Relaxed structures from a DFT study of interstitial H at the coherent twin boundary on (111) in BP (F-43m)

They can include metastable forms and reference structures, such as a clean host or a free molecule. Learned potentials proposed many of the starting structures, and made any amorphous part.

A guest at one site (B168HP168, charge +1), relaxed in r2SCAN:
337
Lattice="9.6231 -5.5559 0 0 11.1118 0 0 0 36.7155" pbc="T T T"
P 4.805 -2.775 1.932
P 8.005 -2.771 1.927
P 3.2 -0.006 1.933
P 6.413 0.003 1.931
P 9.612 0.011 1.927
P 1.573 2.798 1.919
P 4.814 2.79 1.933
P 8.015 2.785 1.932
P 3.201 5.565 1.931
P 6.41 5.562 1.931
P 9.613 5.56 1.931
P 1.597 8.339 1.931
B 3.2 1.858 2.55
B 6.407 -3.7 2.591
B 9.603 -3.699 2.585
B 4.812 -0.92 2.589
B 8.015 -0.922 2.59
B 6.412 1.851 2.589
B 9.618 1.86 2.591
B 1.591 4.648 2.585
B 4.805 4.639 2.589
B 8.011 4.635 2.592
B 3.201 7.416 2.591
B 1.594 10.19 2.589
P 2.937 2.01 4.446
P 9.566 -3.691 4.548
P 1.597 -0.92 4.549
P 4.804 4.636 4.549
P 1.565 4.675 4.548
P 4.828 -0.973 4.553
P 8.016 -0.922 4.555
P 6.466 1.864 4.553
P 8.012 4.632 4.555
P 0.007 7.422 4.556
P 3.204 7.416 4.555
P 6.408 7.398 4.556
B 6.432 -1.874 5.223
B 3.202 -1.844 5.223
B 9.61 -1.843 5.217
B 1.531 0.932 5.209
B 8.049 0.925 5.223
B 6.407 3.707 5.223
B 9.618 3.712 5.217
B 3.167 3.767 5.209
B 1.6 6.509 5.22
B 4.804 6.485 5.218
B 7.996 6.475 5.22
B 5.076 0.775 5.321
H 3.962 1.423 5.322
P 3.214 -1.857 7.183
P 6.429 -1.867 7.189
P 1.61 0.934 7.178
P 8.04 0.925 7.189
P 0.001 3.705 7.182
P 3.206 3.697 7.178
P 6.424 3.703 7.183
P 1.613 6.482 7.182
P 4.818 6.479 7.181
P 8.025 6.476 7.182
P 0.007 9.258 7.181
P 4.872 0.893 7.252
B 4.819 -2.782 7.84
B 8.029 -2.788 7.842
B 0.009 -0.004 7.835
B 3.221 -0.007 7.831
B 1.605 2.779 7.837
B 4.825 2.773 7.831
B 8.028 2.777 7.84
B 0.015 5.555 7.842
B 3.217 5.553 7.835
B 6.421 5.554 7.84
B 1.61 8.333 7.84
B 6.466 -0.027 7.876
P 4.819 -2.781 9.828
P 8.029 -2.783 9.829
P 0.009 -0.003 9.825
P 3.215 -0.003 9.826
P 1.611 2.776 9.826
P 4.82 2.776 9.826
P 8.028 2.776 9.828
P 0.011 5.553 9.829
P 3.216 5.553 9.825
P 6.423 5.554 9.827
P 1.611 8.331 9.827
P 6.437 -0.01 9.85
B 8.028 -4.634 10.485
B 3.215 -1.855 10.484
B 6.425 -1.862 10.493
B 1.611 0.924 10.482
B 4.822 0.922 10.484
B 8.034 0.925 10.493
B 0.008 3.701 10.486
B 3.215 3.701 10.482
B 6.424 3.702 10.484
B 1.613 6.479 10.485
B 4.819 6.478 10.484
B 0.008 9.258 10.484
P 8.027 -4.633 12.447
P 3.215 -1.854 12.447
P 1.612 0.924 12.446
P 4.819 0.923 12.447
P 0.008 3.701 12.448
P 3.215 3.701 12.446
P 6.422 3.701 12.447
P 1.612 6.48 12.447
P 4.819 6.479 12.447
P 0.008 9.258 12.447
P 6.423 -1.858 12.452
P 8.03 0.925 12.452
B 6.423 -3.709 13.101
B 1.611 -0.928 13.099
B 4.819 -0.929 13.099
B 8.027 -0.929 13.101
B 0.007 1.849 13.099
B 3.215 1.85 13.098
B 6.423 1.85 13.099
B 1.611 4.628 13.099
B 4.818 4.627 13.099
B 8.026 4.627 13.099
B 0.009 7.407 13.101
B 3.215 7.406 13.099
P 6.422 -3.707 15.065
P 1.61 -0.927 15.064
P 4.818 -0.928 15.064
P 8.026 -0.928 15.065
P 0.006 1.85 15.064
P 3.214 1.85 15.064
P 6.421 1.85 15.064
P 1.61 4.628 15.064
P 4.818 4.628 15.064
P 8.025 4.628 15.064
P 0.007 7.407 15.065
P 3.214 7.406 15.064
B 4.818 -2.78 15.716
B 8.025 -2.78 15.717
B 0.006 -0.002 15.716
B 3.213 -0.002 15.716
B 6.421 -0.002 15.716
B 1.61 2.776 15.716
B 4.817 2.776 15.716
B 8.025 2.776 15.716
B 0.006 5.554 15.717
B 3.214 5.554 15.716
B 6.421 5.553 15.717
B 1.61 8.333 15.717
P 4.816 -2.779 17.681
P 8.024 -2.779 17.681
P 0.005 -0.001 17.681
P 3.212 -0.001 17.681
P 6.42 -0.001 17.681
P 1.609 2.777 17.681
P 4.816 2.777 17.681
P 8.024 2.777 17.681
P 0.005 5.555 17.681
P 3.213 5.555 17.681
P 6.42 5.555 17.681
P 1.609 8.333 17.681
B 8.024 -4.631 18.334
B 3.212 -1.853 18.334
B 6.42 -1.853 18.334
B 1.608 0.925 18.334
B 4.816 0.925 18.334
B 8.024 0.925 18.334
B 0.004 3.703 18.334
B 3.212 3.703 18.334
B 6.42 3.703 18.334
B 1.608 6.481 18.334
B 4.816 6.481 18.334
B 0.004 9.259 18.334
P 8.023 -4.63 20.298
P 3.211 -1.852 20.298
P 6.419 -1.852 20.298
P 1.607 0.926 20.298
P 4.815 0.926 20.298
P 8.023 0.926 20.298
P 0.003 3.704 20.298
P 3.211 3.704 20.298
P 6.419 3.704 20.298
P 1.607 6.482 20.298
P 4.815 6.482 20.298
P 0.003 9.26 20.298
B 6.418 -3.704 20.951
B 1.607 -0.926 20.951
B 4.815 -0.926 20.951
B 8.022 -0.926 20.951
B 0.003 1.852 20.951
B 3.211 1.852 20.951
B 6.418 1.852 20.951
B 1.607 4.63 20.951
B 4.814 4.63 20.951
B 8.022 4.63 20.951
B 0.003 7.408 20.951
B 3.211 7.408 20.951
P 6.417 -3.703 22.915
P 1.606 -0.925 22.915
P 4.813 -0.925 22.915
P 8.021 -0.925 22.915
P 0.002 1.853 22.915
P 3.209 1.853 22.915
P 6.417 1.853 22.915
P 1.606 4.631 22.915
P 4.813 4.631 22.915
P 8.021 4.631 22.915
P 0.002 7.409 22.915
P 3.209 7.409 22.915
B 4.813 -2.777 23.568
B 8.021 -2.777 23.568
B 0.001 0.001 23.568
B 3.209 0.001 23.568
B 6.417 0.001 23.568
B 1.605 2.779 23.568
B 4.813 2.779 23.568
B 8.021 2.779 23.568
B 0.001 5.557 23.568
B 3.209 5.557 23.568
B 6.417 5.557 23.568
B 1.605 8.335 23.568
P 4.812 -2.776 25.531
P 8.02 -2.776 25.531
P 0 0.002 25.531
P 3.208 0.002 25.531
P 6.416 0.002 25.531
P 1.604 2.78 25.531
P 4.812 2.78 25.531
P 8.02 2.78 25.531
P 0 5.558 25.531
P 3.208 5.558 25.531
P 6.416 5.558 25.531
P 1.604 8.336 25.531
B 8.019 -4.628 26.186
B 3.208 -1.85 26.186
B 6.415 -1.85 26.186
B 1.604 0.928 26.186
B 4.811 0.928 26.186
B 8.019 0.928 26.186
B 0 3.706 26.186
B 3.208 3.706 26.186
B 6.415 3.706 26.186
B 1.604 6.484 26.186
B 4.811 6.484 26.186
B 0 9.262 26.186
P 8.018 -4.627 28.173
P 3.206 -1.849 28.173
P 6.414 -1.849 28.173
P 9.622 -1.849 28.173
P 1.602 0.929 28.173
P 4.81 0.929 28.173
P 8.018 0.929 28.173
P 3.206 3.707 28.173
P 6.414 3.706 28.173
P 9.621 3.706 28.173
P 1.602 6.484 28.173
P 4.81 6.484 28.173
B 9.621 -5.553 28.832
B 4.81 -2.775 28.832
B 8.018 -2.775 28.832
B 3.206 0.003 28.832
B 6.414 0.003 28.832
B 9.621 0.003 28.832
B 1.602 2.781 28.832
B 4.81 2.781 28.832
B 8.017 2.781 28.832
B 3.206 5.559 28.832
B 6.414 5.559 28.832
B 1.602 8.337 28.832
P 9.62 -5.553 30.792
P 4.808 -2.774 30.792
P 8.016 -2.775 30.792
P 3.204 0.003 30.792
P 6.412 0.003 30.792
P 9.62 0.003 30.792
P 1.601 2.781 30.792
P 4.808 2.781 30.792
P 8.016 2.781 30.792
P 3.205 5.559 30.792
P 6.412 5.559 30.792
P 1.601 8.337 30.792
B 6.412 -3.7 31.447
B 9.62 -3.701 31.447
B 1.601 -0.922 31.447
B 4.808 -0.922 31.446
B 8.016 -0.922 31.446
B 3.204 1.856 31.447
B 6.412 1.856 31.446
B 9.62 1.856 31.447
B 1.601 4.634 31.447
B 4.808 4.634 31.447
B 8.016 4.633 31.447
B 3.205 7.412 31.447
P 6.411 -3.7 33.409
P 9.618 -3.7 33.41
P 1.599 -0.922 33.41
P 4.807 -0.922 33.409
P 8.014 -0.921 33.409
P 3.203 1.856 33.41
P 6.411 1.856 33.409
P 9.619 1.856 33.409
P 1.6 4.635 33.41
P 4.807 4.634 33.41
P 8.015 4.634 33.41
P 3.203 7.412 33.41
B 8.014 -4.626 34.065
B 3.203 -1.847 34.065
B 6.41 -1.847 34.064
B 9.618 -1.847 34.063
B 1.6 0.93 34.064
B 4.807 0.93 34.065
B 8.014 0.931 34.064
B 3.204 3.708 34.064
B 6.41 3.708 34.065
B 9.618 3.708 34.065
B 1.599 6.487 34.065
B 4.807 6.487 34.065
P 8.013 -4.625 36.027
P 3.202 -1.848 36.028
P 6.408 -1.847 36.026
P 9.613 -1.844 36.025
P 1.597 0.929 36.028
P 4.807 0.93 36.028
P 8.013 0.932 36.026
P 3.203 3.711 36.028
P 6.41 3.709 36.028
P 9.617 3.709 36.028
P 1.598 6.488 36.027
P 4.806 6.487 36.028
B 9.616 -5.551 36.684
B 4.806 -2.772 36.684
B 8.011 -2.773 36.681
B 3.203 0.005 36.684
B 6.41 0.005 36.683
B 9.616 0.007 36.681
B 1.596 2.784 36.673
B 4.806 2.782 36.684
B 8.013 2.783 36.684
B 3.201 5.562 36.684
B 6.409 5.561 36.684
B 1.598 8.339 36.684

A guest at one site (B168HP168, charge +1), relaxed in r2SCAN:
337
Lattice="9.6231 -5.5559 0 0 11.1118 0 0 0 36.7155" pbc="T T T"
P 8.009 -2.772 1.915
P 3.212 -0.005 1.911
P 6.415 0 1.929
P 9.621 0 1.929
P 1.601 2.786 1.911
P 4.825 2.787 1.906
P 8.018 2.777 1.929
P 3.207 5.557 1.929
P 6.414 5.557 1.929
P 9.616 5.553 1.917
P 1.603 8.323 1.914
P 4.81 8.333 1.929
B 3.222 1.861 2.527
B 6.414 -3.704 2.586
B 9.612 -3.698 2.551
B 4.812 -0.927 2.584
B 8.019 -0.926 2.588
B 6.414 1.852 2.586
B 9.622 1.852 2.586
B 1.602 4.632 2.584
B 4.81 4.631 2.586
B 8.016 4.629 2.585
B 3.206 7.409 2.588
B 1.602 10.174 2.55
P 9.586 -3.684 4.511
P 3.245 1.874 4.472
P 1.602 10.145 4.511
P 4.812 -0.928 4.55
P 8.017 -0.927 4.556
P 9.62 1.849 4.553
P 6.412 1.851 4.554
P 1.601 4.633 4.551
P 4.809 4.629 4.554
P 8.013 4.628 4.55
P 3.205 7.408 4.556
P 6.411 7.408 4.553
B 1.596 0.923 4.877
B 6.414 -1.853 5.215
B 3.211 -1.846 5.216
B 4.802 0.92 5.208
B 8.016 0.925 5.214
B 0.006 3.706 5.216
B 3.197 3.7 5.208
B 6.411 3.702 5.215
B 9.615 3.705 5.21
B 1.601 6.483 5.215
B 4.808 6.481 5.214
B 8.015 6.476 5.21
H 1.941 1.119 6.111
P 8.012 -4.622 7.178
P 6.41 -1.851 7.18
P 9.616 -1.855 7.187
P 4.805 0.933 7.184
P 8.016 0.925 7.178
P 3.209 3.696 7.184
P 6.415 3.705 7.179
P 1.601 6.478 7.18
P 4.809 6.481 7.178
P 0.002 9.251 7.178
P 3.201 9.257 7.187
P 1.602 0.926 7.52
B 8.014 -2.775 7.844
B 6.411 0.001 7.839
B 9.621 0 7.842
B 4.812 2.779 7.845
B 8.017 2.778 7.839
B 3.205 5.553 7.839
B 6.413 5.556 7.839
B 1.603 8.33 7.844
B 4.809 8.333 7.842
B 3.239 -0.021 7.907
B 1.6 2.817 7.906
B 9.588 5.537 7.86
P 4.813 -2.779 9.833
P 8.018 -2.775 9.835
P 6.418 0.001 9.831
P 9.622 0.004 9.833
P 4.813 2.78 9.836
P 8.018 2.778 9.83
P 3.209 5.559 9.831
P 6.414 5.556 9.83
P 1.605 8.333 9.835
P 3.228 -0.01 9.886
P 1.604 2.802 9.886
P 9.614 5.552 9.864
B 8.011 -4.624 10.497
B 6.414 -1.85 10.492
B 9.613 -1.842 10.508
B 1.607 0.929 10.515
B 4.825 0.932 10.507
B 8.02 0.928 10.491
B 3.218 3.714 10.507
B 6.417 3.706 10.492
B 1.604 6.482 10.492
B 4.812 6.483 10.491
B 3.21 9.247 10.508
B 0 9.252 10.497
P 8.018 -4.628 12.46
P 6.416 -1.85 12.456
P 9.619 -1.847 12.466
P 1.604 0.927 12.473
P 4.817 0.929 12.466
P 8.02 0.928 12.455
P 3.212 3.709 12.466
P 6.417 3.706 12.456
P 1.605 6.483 12.456
P 4.812 6.483 12.455
P 0 9.259 12.46
P 3.209 9.255 12.466
B 6.414 -3.702 13.109
B 9.621 -3.701 13.114
B 4.813 -0.925 13.112
B 8.016 -0.922 13.112
B 3.211 1.855 13.114
B 6.419 1.855 13.112
B 1.604 4.632 13.112
B 4.816 4.633 13.112
B 8.02 4.631 13.109
B 0.001 7.407 13.109
B 3.209 7.405 13.113
B 1.604 10.184 13.114
P 6.416 -3.702 15.074
P 1.604 -0.926 15.077
P 4.813 -0.925 15.075
P 8.018 -0.923 15.076
P -0.001 1.854 15.077
P 3.209 1.854 15.077
P 6.418 1.854 15.076
P 1.604 4.632 15.075
P 4.814 4.632 15.076
P 8.02 4.631 15.074
P 0.001 7.409 15.074
P 3.208 7.407 15.076
B 4.812 -2.777 15.726
B 8.018 -2.776 15.727
B 0 0.001 15.726
B 3.208 0.001 15.726
B 6.416 0.002 15.727
B 1.604 2.78 15.726
B 4.813 2.78 15.727
B 8.021 2.78 15.726
B 0 5.557 15.726
B 3.209 5.556 15.727
B 6.417 5.558 15.726
B 1.604 8.334 15.727
P 4.812 -2.777 17.69
P 8.019 -2.776 17.69
P 0 0.001 17.69
P 3.208 0.001 17.69
P 6.416 0.002 17.69
P 1.604 2.779 17.69
P 4.813 2.779 17.69
P 8.02 2.779 17.69
P 0 5.557 17.69
P 3.208 5.557 17.69
P 6.416 5.557 17.69
P 1.604 8.334 17.69
B 8.02 -4.629 18.342
B 3.208 -1.851 18.341
B 6.415 -1.851 18.342
B 1.604 0.927 18.341
B 4.812 0.927 18.342
B 8.02 0.927 18.342
B 0 3.705 18.341
B 3.208 3.705 18.342
B 6.416 3.705 18.342
B 1.604 6.483 18.342
B 4.812 6.483 18.342
B 0.001 9.261 18.342
P 8.02 -4.629 20.305
P 3.208 -1.851 20.305
P 6.416 -1.851 20.305
P 1.604 0.927 20.305
P 4.812 0.927 20.305
P 8.02 0.927 20.305
P 0 3.705 20.305
P 3.208 3.705 20.305
P 6.416 3.705 20.305
P 1.604 6.483 20.305
P 4.812 6.483 20.305
P 0 9.261 20.305
B 6.416 -3.703 20.957
B 1.604 -0.925 20.957
B 4.812 -0.925 20.957
B 8.019 -0.925 20.957
B 0 1.853 20.957
B 3.208 1.853 20.957
B 6.416 1.853 20.957
B 1.604 4.631 20.957
B 4.812 4.631 20.957
B 8.02 4.631 20.957
B 0 7.409 20.957
B 3.208 7.409 20.957
P 6.416 -3.703 22.919
P 1.604 -0.925 22.919
P 4.812 -0.925 22.919
P 8.019 -0.925 22.919
P 0 1.853 22.919
P 3.208 1.853 22.919
P 6.416 1.853 22.919
P 1.604 4.631 22.919
P 4.812 4.631 22.919
P 8.019 4.631 22.919
P 0 7.409 22.919
P 3.208 7.409 22.919
B 4.812 -2.777 23.572
B 8.019 -2.777 23.572
B 0 0.001 23.572
B 3.208 0.001 23.572
B 6.415 0.001 23.572
B 1.604 2.779 23.572
B 4.812 2.779 23.572
B 8.019 2.779 23.572
B 0 5.557 23.572
B 3.208 5.557 23.572
B 6.415 5.557 23.572
B 1.604 8.335 23.572
P 4.812 -2.777 25.533
P 8.019 -2.777 25.533
P 0 0.001 25.533
P 3.208 0.001 25.533
P 6.415 0.001 25.533
P 1.604 2.779 25.533
P 4.812 2.779 25.533
P 8.019 2.779 25.533
P 0 5.557 25.533
P 3.208 5.557 25.533
P 6.415 5.557 25.533
P 1.604 8.335 25.533
B 8.019 -4.629 26.187
B 3.208 -1.851 26.187
B 6.415 -1.851 26.187
B 1.604 0.927 26.187
B 4.811 0.927 26.187
B 8.019 0.927 26.187
B 0 3.705 26.187
B 3.208 3.705 26.187
B 6.415 3.705 26.187
B 1.604 6.483 26.187
B 4.811 6.483 26.187
B 0 9.261 26.187
P 8.019 -4.629 28.173
P 3.207 -1.851 28.173
P 6.415 -1.851 28.173
P 1.604 0.927 28.172
P 4.811 0.927 28.173
P 8.019 0.927 28.172
P 0 3.705 28.173
P 3.207 3.705 28.173
P 6.415 3.705 28.173
P 1.603 6.483 28.173
P 4.811 6.483 28.172
P 0 9.261 28.173
B 4.811 -2.777 28.831
B 8.019 -2.777 28.831
B 0 0.001 28.831
B 3.207 0.001 28.831
B 6.415 0.001 28.831
B 1.604 2.779 28.831
B 4.811 2.779 28.831
B 8.019 2.779 28.831
B 0 5.557 28.831
B 3.207 5.557 28.831
B 6.415 5.557 28.831
B 1.604 8.335 28.831
P 4.811 -2.777 30.79
P 8.018 -2.777 30.79
P 0 0.001 30.79
P 3.207 0.001 30.79
P 6.415 0.001 30.79
P 1.603 2.778 30.79
P 4.811 2.779 30.79
P 8.019 2.779 30.79
P -0.001 5.556 30.79
P 3.207 5.556 30.79
P 6.415 5.557 30.79
P 1.603 8.334 30.79
B 6.415 -3.703 31.444
B 1.603 -0.925 31.443
B 4.811 -0.925 31.443
B 8.018 -0.925 31.443
B -0.001 1.853 31.443
B 3.207 1.853 31.444
B 6.415 1.853 31.443
B 1.603 4.63 31.443
B 4.811 4.631 31.443
B 8.019 4.631 31.442
B -0.001 7.408 31.444
B 3.207 7.408 31.443
P 6.414 -3.703 33.406
P 9.622 -3.703 33.405
P 1.603 -0.926 33.405
P 4.81 -0.925 33.404
P 8.018 -0.925 33.405
P 3.207 1.853 33.406
P 6.416 1.853 33.405
P 1.603 4.63 33.404
P 4.812 4.631 33.405
P 8.02 4.631 33.403
P -0.001 7.408 33.406
P 3.207 7.407 33.405
B 8.018 -4.629 34.059
B 3.207 -1.853 34.058
B 6.413 -1.851 34.059
B 9.621 -1.85 34.058
B 1.603 0.926 34.059
B 4.812 0.926 34.058
B 8.019 0.927 34.061
B 3.208 3.706 34.058
B 6.417 3.706 34.057
B 1.603 6.481 34.059
B 4.811 6.482 34.061
B -0.001 9.26 34.059
P 8.016 -4.629 36.021
P 6.412 -1.85 36.02
P 9.62 -1.849 36.019
P 1.603 0.926 36.02
P 4.813 0.927 36.019
P 8.018 0.926 36.024
P 3.208 3.707 36.019
P 6.419 3.707 36.018
P 9.622 3.702 36.021
P 1.603 6.479 36.02
P 4.811 6.482 36.024
P 3.207 9.257 36.019
B 4.81 -2.778 36.679
B 8.014 -2.775 36.671
B 3.209 -0.002 36.669
B 6.415 0 36.68
B 9.622 0.001 36.679
B 1.602 2.781 36.669
B 4.817 2.782 36.665
B 8.019 2.778 36.679
B 3.207 5.557 36.68
B 6.414 5.557 36.679
B 9.62 5.555 36.672
B 1.603 8.33 36.671

A guest at one site (B168HP168, charge +1), relaxed in r2SCAN:
337
Lattice="9.6231 -5.5559 0 0 11.1118 0 0 0 36.7155" pbc="T T T"
P 4.81 -2.768 1.932
P 8.018 -2.767 1.931
P 0 0.01 1.933
P 3.207 0.01 1.933
P 6.414 0.01 1.934
P 1.604 2.789 1.931
P 4.813 2.788 1.931
P 8.019 2.788 1.934
P 0 5.567 1.936
P 3.208 5.566 1.933
P 6.416 5.566 1.933
P 1.603 8.344 1.934
B 6.414 -3.693 2.584
B 1.603 -0.916 2.589
B 4.81 -0.916 2.589
B 8.019 -0.915 2.588
B 0 1.863 2.584
B 3.209 1.863 2.584
B 6.416 1.862 2.589
B 1.604 4.641 2.588
B 4.813 4.64 2.588
B 8.02 4.639 2.589
B 0 7.421 2.593
B 3.207 7.418 2.589
P 6.41 -3.689 4.545
P 0 1.866 4.544
P 3.212 1.867 4.545
P 1.605 -0.914 4.553
P 4.809 -0.915 4.552
P 8.018 -0.914 4.551
P 6.416 1.862 4.552
P 1.604 4.641 4.55
P 4.813 4.642 4.55
P 8.019 4.641 4.553
P 0 7.422 4.56
P 3.207 7.418 4.552
B 8.015 -4.614 5.191
B 3.205 -1.843 5.21
B 6.414 -1.839 5.205
B 1.608 0.943 5.192
B 4.811 0.937 5.207
B 8.019 0.937 5.209
B 0 3.716 5.204
B 3.21 3.717 5.204
B 6.416 3.714 5.208
B 1.604 6.492 5.209
B 4.811 6.493 5.206
B 0.001 9.279 5.22
P 8 -4.602 7.145
P 1.621 0.956 7.147
P 3.206 -1.845 7.174
P 6.41 -1.836 7.167
P 4.811 0.937 7.169
P 8.02 0.933 7.17
P 0 3.717 7.165
P 3.214 3.72 7.164
P 6.414 3.712 7.171
P 1.602 6.487 7.17
P 4.811 6.494 7.169
P -0.001 9.278 7.194
B 9.621 -5.5 7.78
B 4.812 -2.768 7.831
B 8.013 -2.759 7.821
B 3.206 0.009 7.824
B 6.413 0.011 7.831
B 1.612 2.802 7.821
B 4.811 2.787 7.83
B 8.02 2.786 7.832
B -0.001 5.563 7.83
B 3.211 5.567 7.83
B 6.415 5.565 7.825
B 1.601 8.337 7.838
P 9.621 -5.237 9.708
P 4.807 -2.776 9.819
P 8.01 -2.75 9.811
P 3.197 0.005 9.81
P 6.404 -0.009 9.818
P 9.62 -0.005 9.819
P 7.984 2.741 9.816
P 1.627 2.836 9.81
P 4.816 2.774 9.818
P 3.229 5.545 9.819
P 6.413 5.555 9.812
P 1.643 8.253 9.826
H 0.393 10.101 10.172
B 7.987 -4.605 10.496
B 6.401 -1.851 10.49
B 4.807 0.922 10.485
B 8.007 0.897 10.492
B 1.635 1.004 10.48
B 0 3.711 10.485
B 3.233 3.714 10.489
B 6.414 3.706 10.492
B 1.622 6.426 10.496
B 4.815 6.486 10.486
B 3.198 9.259 10.492
B 9.62 3.381 10.596
P 9.622 -1.855 12.449
P 1.597 0.929 12.446
P 4.809 0.917 12.447
P 4.813 6.475 12.448
P 3.209 9.252 12.45
P 6.413 -1.861 12.451
P 8.012 0.91 12.456
P 3.212 3.697 12.451
P 6.411 3.696 12.451
P 9.621 3.661 12.503
P 1.61 6.461 12.458
P 8.023 6.477 12.456
B 9.622 -3.706 13.105
B 4.81 -0.933 13.104
B 8.016 -0.938 13.107
B 3.208 1.844 13.102
B 6.412 1.843 13.104
B 9.622 1.809 13.13
B 1.606 4.615 13.11
B 4.811 4.624 13.106
B 8.013 4.618 13.103
B 3.209 7.399 13.105
B 6.414 7.399 13.104
B 1.606 10.178 13.095
P 9.622 -3.71 15.071
P 4.811 -0.934 15.069
P 8.017 -0.936 15.072
P 3.206 1.844 15.068
P 6.413 1.844 15.069
P 1.604 4.618 15.074
P 4.811 4.623 15.07
P 8.018 4.622 15.071
P -0.001 7.388 15.086
P 3.208 7.4 15.069
P 6.415 7.4 15.07
P 1.602 10.18 15.067
B 8.018 -2.786 15.724
B 3.207 -0.008 15.72
B 6.414 -0.008 15.722
B 1.604 2.768 15.724
B 4.81 2.771 15.721
B 8.017 2.768 15.723
B -0.001 5.539 15.731
B 3.207 5.548 15.723
B 6.414 5.548 15.723
B 9.622 5.549 15.721
B 1.604 8.325 15.721
B 4.811 8.326 15.722
P 8.018 -2.785 17.689
P 3.206 -0.007 17.686
P 6.414 -0.007 17.687
P 1.603 2.77 17.689
P 4.81 2.771 17.687
P 8.018 2.771 17.688
P -0.001 5.546 17.693
P 3.207 5.549 17.688
P 6.415 5.549 17.688
P 1.604 8.328 17.687
P 4.811 8.327 17.687
P -0.001 11.105 17.687
B 6.414 -1.858 18.34
B 1.603 0.919 18.34
B 4.81 0.92 18.339
B 8.018 0.919 18.34
B -0.001 3.695 18.343
B 3.207 3.698 18.34
B 6.414 3.697 18.34
B 9.622 3.698 18.339
B 1.603 6.475 18.34
B 4.811 6.476 18.339
B 8.018 6.475 18.34
B 3.207 9.254 18.339
P 6.415 -1.857 20.304
P 1.603 0.921 20.305
P 4.81 0.921 20.304
P 8.018 0.921 20.305
P -0.001 3.698 20.306
P 3.207 3.699 20.304
P 6.414 3.699 20.304
P 1.603 6.477 20.304
P 4.811 6.477 20.304
P 8.019 6.477 20.305
P -0.001 9.255 20.304
P 3.207 9.255 20.304
B 4.811 -0.93 20.957
B 8.018 -0.931 20.957
B -0.001 1.847 20.958
B 3.207 1.847 20.957
B 6.414 1.847 20.957
B 9.622 1.847 20.957
B 1.603 4.625 20.957
B 4.811 4.625 20.957
B 8.018 4.625 20.957
B 3.207 7.403 20.957
B 6.415 7.403 20.957
B 1.603 10.181 20.957
P 4.811 -0.929 22.921
P 8.018 -0.929 22.921
P -0.001 1.849 22.922
P 3.207 1.849 22.921
P 6.414 1.849 22.921
P 1.603 4.627 22.921
P 4.811 4.627 22.921
P 8.019 4.627 22.921
P -0.001 7.405 22.921
P 3.207 7.405 22.921
P 6.415 7.405 22.921
P 1.603 10.183 22.921
B 8.018 -2.781 23.574
B 3.207 -0.003 23.574
B 6.414 -0.003 23.574
B 1.603 2.775 23.574
B 4.811 2.775 23.574
B 8.018 2.775 23.574
B -0.001 5.553 23.574
B 3.207 5.553 23.574
B 6.415 5.553 23.574
B 1.603 8.331 23.574
B 4.811 8.331 23.574
B -0.001 11.109 23.574
P 4.811 -2.779 25.536
P 8.019 -2.779 25.537
P 3.207 -0.001 25.536
P 6.415 -0.001 25.536
P 1.603 2.777 25.536
P 4.811 2.777 25.536
P 8.019 2.777 25.536
P -0.001 5.555 25.536
P 3.207 5.555 25.536
P 6.415 5.555 25.536
P 1.603 8.333 25.536
P -0.001 11.111 25.537
B 8.019 -4.63 26.191
B 3.207 -1.852 26.191
B 6.415 -1.852 26.191
B 1.603 0.926 26.191
B 4.811 0.926 26.191
B 8.018 0.926 26.191
B -0.001 3.704 26.191
B 3.207 3.704 26.191
B 6.415 3.704 26.191
B 1.603 6.481 26.191
B 4.811 6.482 26.191
B -0.001 9.259 26.191
P 8.019 -4.628 28.178
P 3.207 -1.85 28.178
P 6.415 -1.85 28.178
P 1.603 0.928 28.178
P 4.811 0.928 28.178
P 8.019 0.928 28.178
P -0.001 3.706 28.178
P 3.207 3.706 28.178
P 6.415 3.706 28.178
P 1.603 6.484 28.178
P 4.811 6.484 28.178
P -0.001 9.261 28.178
B 4.811 -2.776 28.836
B 8.019 -2.776 28.836
B -0.001 0.002 28.836
B 3.207 0.002 28.836
B 6.415 0.002 28.836
B 1.603 2.78 28.836
B 4.811 2.78 28.836
B 8.019 2.78 28.836
B -0.001 5.558 28.836
B 3.207 5.558 28.836
B 6.415 5.558 28.836
B 1.603 8.336 28.836
P 4.811 -2.774 30.797
P 8.019 -2.774 30.797
P -0.001 0.004 30.797
P 3.207 0.004 30.797
P 6.415 0.004 30.797
P 1.603 2.782 30.797
P 4.811 2.782 30.797
P 8.019 2.782 30.797
P -0.001 5.56 30.797
P 3.207 5.56 30.797
P 6.415 5.56 30.797
P 1.603 8.338 30.797
B 6.415 -3.7 31.45
B 1.603 -0.922 31.45
B 4.811 -0.922 31.45
B 8.019 -0.922 31.451
B 0 1.856 31.451
B 3.207 1.856 31.45
B 6.415 1.856 31.451
B 1.603 4.634 31.451
B 4.811 4.634 31.45
B 8.019 4.634 31.45
B -0.001 7.412 31.451
B 3.207 7.412 31.451
P 6.415 -3.698 33.414
P 1.603 -0.92 33.413
P 4.811 -0.92 33.414
P 8.019 -0.92 33.414
P 0 1.858 33.414
P 3.207 1.858 33.414
P 6.415 1.858 33.414
P 1.603 4.636 33.414
P 4.811 4.636 33.414
P 8.019 4.636 33.413
P -0.001 7.414 33.414
P 3.207 7.414 33.414
B 8.019 -4.624 34.068
B 3.207 -1.846 34.068
B 6.415 -1.846 34.068
B 1.603 0.932 34.068
B 4.811 0.932 34.068
B 8.019 0.932 34.068
B 0 3.711 34.068
B 3.208 3.71 34.068
B 6.415 3.71 34.068
B 1.603 6.488 34.068
B 4.811 6.488 34.068
B 0 9.266 34.068
P 8.019 -4.622 36.031
P 3.207 -1.844 36.031
P 6.415 -1.844 36.031
P 1.603 0.934 36.031
P 4.811 0.934 36.031
P 8.019 0.934 36.032
P 0 3.713 36.031
P 3.208 3.712 36.031
P 6.416 3.712 36.031
P 1.604 6.49 36.032
P 4.811 6.49 36.031
P 0 9.268 36.031
B 4.81 -2.769 36.685
B 8.019 -2.769 36.685
B 0 0.008 36.685
B 3.207 0.008 36.685
B 6.415 0.008 36.686
B 1.604 2.787 36.684
B 4.812 2.786 36.685
B 8.019 2.786 36.686
B 0 5.566 36.687
B 3.208 5.564 36.686
B 6.416 5.564 36.685
B 1.603 8.342 36.686
